Relaxed structures from a DFT study of the reaction BH* → B* + H* (decomposition of an adsorbed fragment; the group's H moves to a surface Ge atom that is two bonds from its site) bridging the two atoms of one dimer (Ge and Ge) on otherwise clean Si(001)-2×1, with its top layer of Ge

They can include metastable forms and reference structures, such as a clean host or a free molecule. Learned potentials proposed many of the starting structures, and made any amorphous part.

A slab (BGe16H33Si96), relaxed in r2SCAN+rVV10 with the first 64 atoms held:
146
Lattice="15.3748 0 0 0 15.3748 0 0 0 25" pbc="T T F"
H 1.922 0.789 6
H 5.766 0.789 6
H 9.609 0.789 6
H 13.453 0.789 6
H 1.922 3.055 6
H 5.766 3.055 6
H 9.609 3.055 6
H 13.453 3.055 6
H 1.922 4.633 6
H 5.766 4.633 6
H 9.609 4.633 6
H 13.453 4.633 6
H 1.922 6.899 6
H 5.766 6.899 6
H 9.609 6.899 6
H 13.453 6.899 6
H 1.922 8.476 6
H 5.766 8.476 6
H 9.609 8.476 6
H 13.453 8.476 6
H 1.922 10.742 6
H 5.766 10.742 6
H 9.609 10.742 6
H 13.453 10.742 6
H 1.922 12.32 6
H 5.766 12.32 6
H 9.609 12.32 6
H 13.453 12.32 6
H 1.922 14.586 6
H 5.766 14.586 6
H 9.609 14.586 6
H 13.453 14.586 6
Si 1.922 1.922 6.968
Si 5.766 1.922 6.968
Si 9.609 1.922 6.968
Si 13.453 1.922 6.968
Si 1.922 5.766 6.968
Si 5.766 5.766 6.968
Si 9.609 5.766 6.968
Si 13.453 5.766 6.968
Si 1.922 9.609 6.968
Si 5.766 9.609 6.968
Si 9.609 9.609 6.968
Si 13.453 9.609 6.968
Si 1.922 13.453 6.968
Si 5.766 13.453 6.968
Si 9.609 13.453 6.968
Si 13.453 13.453 6.968
Si 0 1.922 8.327
Si 3.844 1.922 8.327
Si 7.687 1.922 8.327
Si 11.531 1.922 8.327
Si 0 5.766 8.327
Si 3.844 5.766 8.327
Si 7.687 5.766 8.327
Si 11.531 5.766 8.327
Si 0 9.609 8.327
Si 3.844 9.609 8.327
Si 7.687 9.609 8.327
Si 11.531 9.609 8.327
Si 0 13.453 8.327
Si 3.844 13.453 8.327
Si 7.687 13.453 8.327
Si 11.531 13.453 8.327
Si 3.862 0 9.687
Si 7.639 0 9.686
Si 11.544 0 9.685
Si 15.327 -0.001 9.682
Si 3.887 3.84 9.678
Si 7.676 3.844 9.683
Si 11.573 3.846 9.689
Si 15.358 3.843 9.681
Si 3.858 7.688 9.686
Si 7.645 7.687 9.688
Si 11.549 7.686 9.684
Si 15.32 7.688 9.688
Si 3.893 11.531 9.684
Si 7.671 11.534 9.675
Si 11.585 11.533 9.679
Si 15.36 11.53 9.686
Si 9.628 11.535 10.942
Si 1.901 -0.001 10.963
Si 9.587 0.005 10.97
Si 1.941 3.843 10.962
Si 9.624 3.866 10.98
Si 1.898 7.688 10.965
Si 9.597 7.685 10.971
Si 1.945 11.53 10.964
Si 5.784 3.826 11.101
Si 13.475 3.84 11.114
Si 5.748 7.685 11.12
Si 13.426 7.685 11.13
Si 5.791 11.532 11.114
Si 13.475 11.527 11.122
Si 5.747 15.372 11.126
Si 13.433 15.371 11.113
Si 1.925 1.922 12.299
Si 9.615 1.932 12.303
Si 1.913 5.764 12.298
Si 9.63 5.787 12.333
Si 1.921 9.61 12.303
Si 9.646 9.619 12.274
Si 9.621 13.448 12.296
Si 1.927 13.452 12.3
Si 5.774 1.921 12.522
Si 13.46 1.915 12.505
Si 5.735 5.743 12.487
Si 13.443 5.752 12.516
Si 5.764 9.612 12.513
Si 13.434 9.613 12.528
Si 5.774 13.446 12.52
Si 13.458 13.453 12.511
Si 7.795 9.58 13.747
Si 0.076 1.788 13.789
Si 7.773 1.794 13.805
Si 3.773 2.05 13.792
Si 11.473 2.054 13.784
Si 3.759 5.629 13.79
Si 11.453 5.665 13.813
Si 7.723 5.788 13.763
Si 0.064 5.889 13.788
Si 0.066 9.478 13.792
Si 3.77 9.739 13.797
Si 11.42 9.74 13.801
Si 3.775 13.321 13.794
Si 11.468 13.33 13.794
Si 0.077 13.578 13.79
Si 7.776 13.578 13.793
Ge 10.606 0.007 14.592
Ge 0.931 3.84 14.6
Ge 2.908 7.684 14.601
Ge 0.933 11.526 14.603
Ge 8.698 11.573 14.645
Ge 2.912 15.373 14.601
Ge 8.689 3.806 14.652
Ge 11.121 7.72 15.019
Ge 8.085 7.686 15.159
Ge 3.314 3.84 15.408
Ge 11.076 3.838 15.414
Ge 0.522 7.682 15.402
Ge 3.316 11.531 15.41
Ge 11.077 11.539 15.43
Ge 0.53 15.371 15.404
Ge 8.227 15.37 15.402
B 9.685 7.135 16.223
H 9.651 6.209 16.966

A slab (BGe16H36Si96, net moment 1 μB), relaxed in r2SCAN+rVV10 with the first 64 atoms held:
149
Lattice="15.3748 0 0 0 15.3748 0 0 0 25" pbc="T T F"
H 1.922 0.789 6
H 5.766 0.789 6
H 9.609 0.789 6
H 13.453 0.789 6
H 1.922 3.055 6
H 5.766 3.055 6
H 9.609 3.055 6
H 13.453 3.055 6
H 1.922 4.633 6
H 5.766 4.633 6
H 9.609 4.633 6
H 13.453 4.633 6
H 1.922 6.899 6
H 5.766 6.899 6
H 9.609 6.899 6
H 13.453 6.899 6
H 1.922 8.476 6
H 5.766 8.476 6
H 9.609 8.476 6
H 13.453 8.476 6
H 1.922 10.742 6
H 5.766 10.742 6
H 9.609 10.742 6
H 13.453 10.742 6
H 1.922 12.32 6
H 5.766 12.32 6
H 9.609 12.32 6
H 13.453 12.32 6
H 1.922 14.586 6
H 5.766 14.586 6
H 9.609 14.586 6
H 13.453 14.586 6
Si 1.922 1.922 6.968
Si 5.766 1.922 6.968
Si 9.609 1.922 6.968
Si 13.453 1.922 6.968
Si 1.922 5.766 6.968
Si 5.766 5.766 6.968
Si 9.609 5.766 6.968
Si 13.453 5.766 6.968
Si 1.922 9.609 6.968
Si 5.766 9.609 6.968
Si 9.609 9.609 6.968
Si 13.453 9.609 6.968
Si 1.922 13.453 6.968
Si 5.766 13.453 6.968
Si 9.609 13.453 6.968
Si 13.453 13.453 6.968
Si 0 1.922 8.327
Si 3.844 1.922 8.327
Si 7.687 1.922 8.327
Si 11.531 1.922 8.327
Si 0 5.766 8.327
Si 3.844 5.766 8.327
Si 7.687 5.766 8.327
Si 11.531 5.766 8.327
Si 0 9.609 8.327
Si 3.844 9.609 8.327
Si 7.687 9.609 8.327
Si 11.531 9.609 8.327
Si 0 13.453 8.327
Si 3.844 13.453 8.327
Si 7.687 13.453 8.327
Si 11.531 13.453 8.327
Si 3.869 0.003 9.695
Si 7.644 0.004 9.693
Si 11.531 0.006 9.697
Si 15.326 0.002 9.682
Si 3.884 3.842 9.673
Si 7.675 3.834 9.682
Si 11.587 3.836 9.686
Si 15.358 3.846 9.685
Si 3.851 7.695 9.673
Si 7.654 7.686 9.683
Si 11.567 7.691 9.667
Si 15.332 7.689 9.681
Si 3.894 11.525 9.691
Si 7.655 11.532 9.676
Si 11.563 11.526 9.691
Si 15.353 11.527 9.687
Si 9.624 7.683 10.941
Si 1.902 0.001 10.963
Si 9.576 0.011 11.007
Si 1.943 3.848 10.963
Si 9.633 3.807 10.964
Si 1.903 7.688 10.965
Si 1.94 11.527 10.964
Si 9.596 11.497 10.961
Si 5.761 0.01 11.143
Si 13.428 0.01 11.115
Si 5.777 3.852 11.093
Si 13.48 3.866 11.128
Si 5.735 7.713 11.087
Si 13.444 7.687 11.111
Si 5.79 11.504 11.135
Si 13.463 11.51 11.123
Si 9.753 5.741 12.224
Si 1.915 1.925 12.297
Si 1.943 5.766 12.303
Si 1.922 9.608 12.307
Si 9.58 9.583 12.292
Si 9.58 13.431 12.278
Si 1.918 13.453 12.295
Si 9.58 1.915 12.39
Si 5.749 5.791 12.444
Si 13.463 1.937 12.511
Si 5.746 1.959 12.528
Si 13.455 5.789 12.531
Si 13.436 9.59 12.53
Si 5.749 13.441 12.513
Si 13.474 13.447 12.49
Si 5.808 9.581 12.555
Si 7.831 6.003 13.511
Si 11.458 13.383 13.723
Si 0.077 1.801 13.795
Si 3.754 2.071 13.797
Si 11.497 2.16 13.818
Si 3.802 5.65 13.791
Si 11.461 5.714 13.801
Si 0.088 5.901 13.785
Si 0.068 9.466 13.798
Si 11.402 9.563 13.759
Si 3.783 9.74 13.785
Si 3.76 13.323 13.793
Si 7.754 13.385 13.77
Si 0.076 13.575 13.792
Si 7.709 2.091 13.863
Si 7.812 9.367 13.861
Ge 2.91 0.008 14.597
Ge 10.734 0.083 14.576
Ge 0.943 3.854 14.604
Ge 2.926 7.694 14.602
Ge 0.929 11.518 14.601
B 8.437 7.604 14.663
Ge 8.572 4.101 14.949
Ge 10.566 7.64 14.92
Ge 8.308 0.032 14.964
Ge 8.334 11.417 15.042
Ge 10.824 11.489 15.039
Ge 0.526 0 15.401
Ge 3.33 3.864 15.411
Ge 11.067 3.942 15.414
Ge 0.545 7.678 15.411
Ge 3.313 11.527 15.403
H 6.058 6.05 15.795
Ge 7.614 6.157 16.019
H 10.983 7.66 16.402
H 7.817 11.515 16.486
H 11.421 11.543 16.452

A slab (BGe16H33Si96), relaxed in r2SCAN+rVV10 with the first 64 atoms held:
146
Lattice="15.3748 0 0 0 15.3748 0 0 0 25" pbc="T T F"
H 1.922 0.789 6
H 5.766 0.789 6
H 9.609 0.789 6
H 13.453 0.789 6
H 1.922 3.055 6
H 5.766 3.055 6
H 9.609 3.055 6
H 13.453 3.055 6
H 1.922 4.633 6
H 5.766 4.633 6
H 9.609 4.633 6
H 13.453 4.633 6
H 1.922 6.899 6
H 5.766 6.899 6
H 9.609 6.899 6
H 13.453 6.899 6
H 1.922 8.476 6
H 5.766 8.476 6
H 9.609 8.476 6
H 13.453 8.476 6
H 1.922 10.742 6
H 5.766 10.742 6
H 9.609 10.742 6
H 13.453 10.742 6
H 1.922 12.32 6
H 5.766 12.32 6
H 9.609 12.32 6
H 13.453 12.32 6
H 1.922 14.586 6
H 5.766 14.586 6
H 9.609 14.586 6
H 13.453 14.586 6
Si 1.922 1.922 6.968
Si 5.766 1.922 6.968
Si 9.609 1.922 6.968
Si 13.453 1.922 6.968
Si 1.922 5.766 6.968
Si 5.766 5.766 6.968
Si 9.609 5.766 6.968
Si 13.453 5.766 6.968
Si 1.922 9.609 6.968
Si 5.766 9.609 6.968
Si 9.609 9.609 6.968
Si 13.453 9.609 6.968
Si 1.922 13.453 6.968
Si 5.766 13.453 6.968
Si 9.609 13.453 6.968
Si 13.453 13.453 6.968
Si 0 1.922 8.327
Si 3.844 1.922 8.327
Si 7.687 1.922 8.327
Si 11.531 1.922 8.327
Si 0 5.766 8.327
Si 3.844 5.766 8.327
Si 7.687 5.766 8.327
Si 11.531 5.766 8.327
Si 0 9.609 8.327
Si 3.844 9.609 8.327
Si 7.687 9.609 8.327
Si 11.531 9.609 8.327
Si 0 13.453 8.327
Si 3.844 13.453 8.327
Si 7.687 13.453 8.327
Si 11.531 13.453 8.327
Si 3.871 0.004 9.695
Si 7.645 0.002 9.696
Si 11.53 0.003 9.696
Si 15.328 0 9.683
Si 3.887 3.841 9.678
Si 7.667 3.841 9.675
Si 11.591 3.84 9.678
Si 15.36 3.844 9.686
Si 3.846 7.694 9.668
Si 7.647 7.686 9.682
Si 11.56 7.692 9.667
Si 15.331 7.688 9.68
Si 3.901 11.528 9.693
Si 7.663 11.53 9.684
Si 11.568 11.527 9.69
Si 15.357 11.529 9.689
Si 9.633 3.791 10.934
Si 9.616 7.69 10.944
Si 1.903 0.002 10.963
Si 9.581 0.007 11.008
Si 1.944 3.843 10.965
Si 1.901 7.688 10.965
Si 1.944 11.531 10.965
Si 9.613 11.53 10.97
Si 5.759 0.013 11.145
Si 13.428 0.002 11.111
Si 5.78 3.833 11.106
Si 13.478 3.841 11.126
Si 5.726 7.715 11.084
Si 13.437 7.685 11.108
Si 5.796 11.526 11.143
Si 13.464 11.524 11.125
Si 9.715 5.726 12.208
Si 1.92 1.922 12.304
Si 9.577 1.937 12.35
Si 1.933 5.766 12.3
Si 1.92 9.609 12.302
Si 9.552 9.6 12.295
Si 9.56 13.439 12.314
Si 1.922 13.455 12.299
Si 5.716 5.787 12.438
Si 13.446 1.914 12.518
Si 13.471 5.776 12.511
Si 5.784 9.589 12.54
Si 13.462 9.594 12.518
Si 5.78 13.458 12.533
Si 13.461 13.453 12.507
Si 5.784 1.946 12.551
Si 7.79 5.974 13.511
Si 0.069 1.788 13.794
Si 3.77 2.062 13.796
Si 11.453 2.057 13.799
Si 3.779 5.645 13.798
Si 11.479 5.574 13.784
Si 0.087 5.891 13.791
Si 7.775 9.4 13.849
Si 0.077 9.47 13.803
Si 11.435 9.627 13.759
Si 3.773 9.743 13.788
Si 3.772 13.332 13.788
Si 11.451 13.411 13.762
Si 7.768 13.521 13.828
Si 0.075 13.581 13.794
Si 7.769 1.936 13.875
Ge 10.455 7.585 14.488
Ge 2.912 0.008 14.604
Ge 10.528 0.045 14.624
Ge 0.937 3.837 14.605
B 8.378 7.607 14.602
Ge 2.916 7.696 14.605
Ge 0.934 11.528 14.603
Ge 8.556 4.039 14.88
Ge 8.234 11.468 15.022
Ge 10.743 11.515 15.037
Ge 0.528 -0.001 15.408
Ge 8.164 0.021 15.404
Ge 11.059 3.848 15.43
Ge 3.324 3.851 15.412
Ge 0.535 7.676 15.414
Ge 3.317 11.537 15.399
Ge 7.656 6.14 16.012
H 7.768 11.501 16.487

A slab (BGe16H33Si96), relaxed in r2SCAN+rVV10 with the first 64 atoms held:
146
Lattice="15.3748 0 0 0 15.3748 0 0 0 25" pbc="T T F"
H 1.922 0.789 6
H 5.766 0.789 6
H 9.609 0.789 6
H 13.453 0.789 6
H 1.922 3.055 6
H 5.766 3.055 6
H 9.609 3.055 6
H 13.453 3.055 6
H 1.922 4.633 6
H 5.766 4.633 6
H 9.609 4.633 6
H 13.453 4.633 6
H 1.922 6.899 6
H 5.766 6.899 6
H 9.609 6.899 6
H 13.453 6.899 6
H 1.922 8.476 6
H 5.766 8.476 6
H 9.609 8.476 6
H 13.453 8.476 6
H 1.922 10.742 6
H 5.766 10.742 6
H 9.609 10.742 6
H 13.453 10.742 6
H 1.922 12.32 6
H 5.766 12.32 6
H 9.609 12.32 6
H 13.453 12.32 6
H 1.922 14.586 6
H 5.766 14.586 6
H 9.609 14.586 6
H 13.453 14.586 6
Si 1.922 1.922 6.968
Si 5.766 1.922 6.968
Si 9.609 1.922 6.968
Si 13.453 1.922 6.968
Si 1.922 5.766 6.968
Si 5.766 5.766 6.968
Si 9.609 5.766 6.968
Si 13.453 5.766 6.968
Si 1.922 9.609 6.968
Si 5.766 9.609 6.968
Si 9.609 9.609 6.968
Si 13.453 9.609 6.968
Si 1.922 13.453 6.968
Si 5.766 13.453 6.968
Si 9.609 13.453 6.968
Si 13.453 13.453 6.968
Si 0 1.922 8.327
Si 3.844 1.922 8.327
Si 7.687 1.922 8.327
Si 11.531 1.922 8.327
Si 0 5.766 8.327
Si 3.844 5.766 8.327
Si 7.687 5.766 8.327
Si 11.531 5.766 8.327
Si 0 9.609 8.327
Si 3.844 9.609 8.327
Si 7.687 9.609 8.327
Si 11.531 9.609 8.327
Si 0 13.453 8.327
Si 3.844 13.453 8.327
Si 7.687 13.453 8.327
Si 11.531 13.453 8.327
Si 3.867 0 9.691
Si 7.657 0.005 9.704
Si 11.545 -0.001 9.691
Si 15.32 0.003 9.693
Si 3.888 3.841 9.683
Si 7.659 3.837 9.676
Si 11.581 3.84 9.675
Si 15.362 3.84 9.681
Si 3.853 7.691 9.68
Si 7.631 7.692 9.668
Si 11.552 7.688 9.67
Si 15.341 7.696 9.665
Si 3.891 11.531 9.687
Si 7.678 11.529 9.69
Si 11.58 11.53 9.69
Si 15.343 11.526 9.7
Si 9.623 3.784 10.935
Si 9.583 7.696 10.927
Si 1.902 0.001 10.964
Si 9.61 0.006 11.005
Si 1.94 3.844 10.967
Si 1.899 7.692 10.964
Si 1.939 11.531 10.965
Si 9.634 11.531 10.979
Si 5.755 0.003 11.135
Si 13.419 0.006 11.139
Si 5.779 3.833 11.12
Si 13.474 3.835 11.106
Si 5.741 7.696 11.103
Si 13.455 7.719 11.078
Si 5.792 11.536 11.123
Si 13.455 11.511 11.156
Si 9.523 5.735 12.179
Si 1.924 1.922 12.304
Si 1.895 5.77 12.297
Si 1.922 9.611 12.306
Si 9.695 9.591 12.294
Si 9.624 13.445 12.331
Si 1.924 13.454 12.299
Si 9.614 1.927 12.353
Si 13.464 5.792 12.428
Si 5.784 1.921 12.542
Si 13.445 1.939 12.541
Si 5.704 5.78 12.484
Si 5.751 9.606 12.513
Si 5.778 13.45 12.533
Si 13.447 13.451 12.531
Si 13.412 9.577 12.562
Si 11.399 5.899 13.539
Si 7.722 5.701 13.697
Si 7.784 9.617 13.749
Si 0.075 1.787 13.796
Si 7.791 1.84 13.821
Si 3.773 2.063 13.799
Si 3.735 5.648 13.788
Si 0.034 5.894 13.781
Si 0.064 9.466 13.789
Si 3.765 9.747 13.807
Si 3.77 13.332 13.794
Si 11.466 13.309 13.833
Si 0.077 13.573 13.792
Si 7.773 13.587 13.829
Si 11.472 2.097 13.873
Si 11.424 9.429 13.898
Ge 8.842 7.623 14.505
Ge 2.911 0.011 14.605
Ge 0.909 3.849 14.597
Ge 2.882 7.698 14.605
Ge 0.926 11.516 14.604
Ge 8.75 11.585 14.644
Ge 10.577 0.005 14.677
B 10.875 7.602 14.672
Ge 8.35 3.833 15.009
Ge 10.836 4.084 15.181
Ge 8.188 0.021 15.41
Ge 3.294 3.857 15.407
Ge 0.492 7.674 15.404
Ge 11.101 11.412 15.388
Ge 3.31 11.543 15.411
Ge 0.528 15.367 15.408
Ge 12.025 6.261 15.911
H 7.73 3.928 16.414

A slab (BGe16H33Si96), relaxed in r2SCAN+rVV10 with the first 64 atoms held:
146
Lattice="15.3748 0 0 0 15.3748 0 0 0 25" pbc="T T F"
H 1.922 0.789 6
H 5.766 0.789 6
H 9.609 0.789 6
H 13.453 0.789 6
H 1.922 3.055 6
H 5.766 3.055 6
H 9.609 3.055 6
H 13.453 3.055 6
H 1.922 4.633 6
H 5.766 4.633 6
H 9.609 4.633 6
H 13.453 4.633 6
H 1.922 6.899 6
H 5.766 6.899 6
H 9.609 6.899 6
H 13.453 6.899 6
H 1.922 8.476 6
H 5.766 8.476 6
H 9.609 8.476 6
H 13.453 8.476 6
H 1.922 10.742 6
H 5.766 10.742 6
H 9.609 10.742 6
H 13.453 10.742 6
H 1.922 12.32 6
H 5.766 12.32 6
H 9.609 12.32 6
H 13.453 12.32 6
H 1.922 14.586 6
H 5.766 14.586 6
H 9.609 14.586 6
H 13.453 14.586 6
Si 1.922 1.922 6.968
Si 5.766 1.922 6.968
Si 9.609 1.922 6.968
Si 13.453 1.922 6.968
Si 1.922 5.766 6.968
Si 5.766 5.766 6.968
Si 9.609 5.766 6.968
Si 13.453 5.766 6.968
Si 1.922 9.609 6.968
Si 5.766 9.609 6.968
Si 9.609 9.609 6.968
Si 13.453 9.609 6.968
Si 1.922 13.453 6.968
Si 5.766 13.453 6.968
Si 9.609 13.453 6.968
Si 13.453 13.453 6.968
Si 0 1.922 8.327
Si 3.844 1.922 8.327
Si 7.687 1.922 8.327
Si 11.531 1.922 8.327
Si 0 5.766 8.327
Si 3.844 5.766 8.327
Si 7.687 5.766 8.327
Si 11.531 5.766 8.327
Si 0 9.609 8.327
Si 3.844 9.609 8.327
Si 7.687 9.609 8.327
Si 11.531 9.609 8.327
Si 0 13.453 8.327
Si 3.844 13.453 8.327
Si 7.687 13.453 8.327
Si 11.531 13.453 8.327
Si 3.868 0 9.693
Si 7.646 0.001 9.696
Si 11.541 0.004 9.687
Si 15.325 0.002 9.685
Si 3.883 3.84 9.677
Si 7.678 3.844 9.683
Si 11.588 3.841 9.677
Si 15.354 3.845 9.688
Si 3.86 7.69 9.686
Si 7.639 7.689 9.677
Si 11.558 7.688 9.669
Si 15.333 7.688 9.676
Si 3.886 11.533 9.682
Si 7.667 11.528 9.686
Si 11.57 11.526 9.69
Si 15.352 11.529 9.692
Si 9.599 7.698 10.933
Si 1.902 -0.001 10.963
Si 1.938 3.846 10.966
Si 9.645 3.828 10.96
Si 1.901 7.69 10.965
Si 1.939 11.531 10.968
Si 9.62 11.53 10.979
Si 9.594 15.366 10.987
Si 13.426 0.004 11.118
Si 5.78 3.825 11.097
Si 13.468 3.846 11.129
Si 5.751 7.703 11.119
Si 13.44 7.688 11.102
Si 13.46 11.529 11.129
Si 5.777 11.552 11.115
Si 5.754 15.364 11.14
Si 9.64 5.78 12.245
Si 1.922 1.922 12.298
Si 9.621 1.925 12.327
Si 1.907 5.769 12.303
Si 1.912 9.608 12.307
Si 9.598 9.579 12.309
Si 9.573 13.443 12.31
Si 1.925 13.455 12.305
Si 5.768 1.926 12.525
Si 13.45 1.922 12.524
Si 5.709 5.752 12.464
Si 13.426 5.782 12.51
Si 5.753 9.631 12.508
Si 13.436 9.595 12.514
Si 13.451 13.459 12.512
Si 5.807 13.45 12.551
Si 7.728 5.724 13.671
Si 0.075 1.789 13.791
Si 7.762 1.784 13.821
Si 3.766 2.052 13.794
Si 11.469 2.081 13.83
Si 3.755 5.637 13.792
Si 11.418 5.825 13.794
Si 0.049 5.901 13.788
Si 0.057 9.475 13.793
Si 11.431 9.511 13.799
Si 3.768 9.753 13.792
Si 7.734 9.843 13.79
Si 3.783 13.322 13.789
Si 7.809 13.432 13.837
Si 11.443 13.372 13.766
Si 0.07 13.582 13.791
Ge 8.584 7.763 14.479
Ge 10.544 0.033 14.641
Ge 0.921 3.849 14.595
Ge 8.718 3.795 14.638
Ge 2.915 7.699 14.59
B 10.603 7.678 14.621
Ge 0.923 11.528 14.601
Ge 2.914 15.368 14.601
Ge 10.765 11.457 15.074
Ge 3.304 3.845 15.407
Ge 11.086 3.961 15.386
Ge 0.52 7.686 15.411
Ge 3.308 11.538 15.408
Ge 8.227 11.585 15.387
Ge 8.17 15.325 15.367
Ge 0.53 15.373 15.406
Ge 12.319 7.664 15.531
H 11.499 11.494 16.43

A slab (BGe16H36Si96, net moment 1 μB), relaxed in r2SCAN+rVV10 with the first 64 atoms held:
149
Lattice="15.3748 0 0 0 15.3748 0 0 0 25" pbc="T T F"
H 1.922 0.789 6
H 5.766 0.789 6
H 9.609 0.789 6
H 13.453 0.789 6
H 1.922 3.055 6
H 5.766 3.055 6
H 9.609 3.055 6
H 13.453 3.055 6
H 1.922 4.633 6
H 5.766 4.633 6
H 9.609 4.633 6
H 13.453 4.633 6
H 1.922 6.899 6
H 5.766 6.899 6
H 9.609 6.899 6
H 13.453 6.899 6
H 1.922 8.476 6
H 5.766 8.476 6
H 9.609 8.476 6
H 13.453 8.476 6
H 1.922 10.742 6
H 5.766 10.742 6
H 9.609 10.742 6
H 13.453 10.742 6
H 1.922 12.32 6
H 5.766 12.32 6
H 9.609 12.32 6
H 13.453 12.32 6
H 1.922 14.586 6
H 5.766 14.586 6
H 9.609 14.586 6
H 13.453 14.586 6
Si 1.922 1.922 6.968
Si 5.766 1.922 6.968
Si 9.609 1.922 6.968
Si 13.453 1.922 6.968
Si 1.922 5.766 6.968
Si 5.766 5.766 6.968
Si 9.609 5.766 6.968
Si 13.453 5.766 6.968
Si 1.922 9.609 6.968
Si 5.766 9.609 6.968
Si 9.609 9.609 6.968
Si 13.453 9.609 6.968
Si 1.922 13.453 6.968
Si 5.766 13.453 6.968
Si 9.609 13.453 6.968
Si 13.453 13.453 6.968
Si 0 1.922 8.327
Si 3.844 1.922 8.327
Si 7.687 1.922 8.327
Si 11.531 1.922 8.327
Si 0 5.766 8.327
Si 3.844 5.766 8.327
Si 7.687 5.766 8.327
Si 11.531 5.766 8.327
Si 0 9.609 8.327
Si 3.844 9.609 8.327
Si 7.687 9.609 8.327
Si 11.531 9.609 8.327
Si 0 13.453 8.327
Si 3.844 13.453 8.327
Si 7.687 13.453 8.327
Si 11.531 13.453 8.327
Si 3.87 -0.001 9.688
Si 7.659 0.005 9.702
Si 11.548 0.002 9.685
Si 15.329 0.002 9.687
Si 3.888 3.842 9.685
Si 7.657 3.837 9.677
Si 11.57 3.842 9.68
Si 15.356 3.841 9.683
Si 3.855 7.69 9.682
Si 7.63 7.691 9.672
Si 11.547 7.687 9.673
Si 15.343 7.696 9.664
Si 3.898 11.53 9.688
Si 7.679 11.527 9.689
Si 11.581 11.531 9.685
Si 15.347 11.525 9.702
Si 9.581 7.7 10.937
Si 1.907 -0.001 10.963
Si 9.616 0.005 11
Si 1.937 3.845 10.965
Si 9.615 3.815 10.951
Si 1.899 7.692 10.964
Si 1.944 11.53 10.966
Si 9.642 11.517 10.97
Si 13.427 0.001 11.122
Si 5.779 3.84 11.124
Si 13.464 3.844 11.11
Si 5.738 7.697 11.111
Si 13.456 7.715 11.073
Si 5.794 11.528 11.128
Si 5.755 15.37 11.133
Si 13.452 11.506 11.152
Si 9.473 5.75 12.212
Si 1.925 1.921 12.299
Si 9.601 1.94 12.346
Si 1.893 5.768 12.298
Si 1.922 9.61 12.308
Si 9.635 9.593 12.292
Si 9.589 13.44 12.299
Si 1.926 13.454 12.301
Si 13.474 5.8 12.44
Si 5.773 1.918 12.529
Si 13.465 1.93 12.524
Si 5.719 5.779 12.498
Si 5.781 9.601 12.526
Si 5.789 13.448 12.534
Si 13.457 13.452 12.518
Si 13.408 9.571 12.56
Si 11.393 6.003 13.512
Si 7.712 5.803 13.746
Si 0.083 1.787 13.794
Si 7.768 1.824 13.817
Si 11.485 2.028 13.844
Si 3.77 2.058 13.795
Si 3.738 5.647 13.783
Si 0.042 5.903 13.795
Si 0.061 9.468 13.79
Si 7.811 9.582 13.754
Si 3.779 9.744 13.796
Si 3.778 13.327 13.791
Si 11.447 13.365 13.776
Si 7.797 13.507 13.811
Si 0.079 13.577 13.794
Si 11.4 9.367 13.867
Ge 2.916 0.002 14.603
Ge 0.914 3.851 14.596
Ge 2.897 7.701 14.6
Ge 0.928 11.518 14.6
Ge 10.491 0.001 14.68
B 10.76 7.595 14.656
Ge 10.73 4.069 14.929
Ge 8.637 7.665 14.926
Ge 8.26 3.854 14.97
Ge 10.826 11.406 15.049
Ge 8.336 11.52 15.02
Ge 3.297 3.856 15.403
Ge 0.515 7.687 15.41
Ge 3.311 11.536 15.403
Ge 0.532 15.369 15.41
Ge 8.12 15.355 15.382
H 13.128 6.012 15.827
Ge 11.574 6.145 16.035
H 8.208 7.652 16.403
H 7.79 11.493 16.456
H 11.378 11.515 16.48
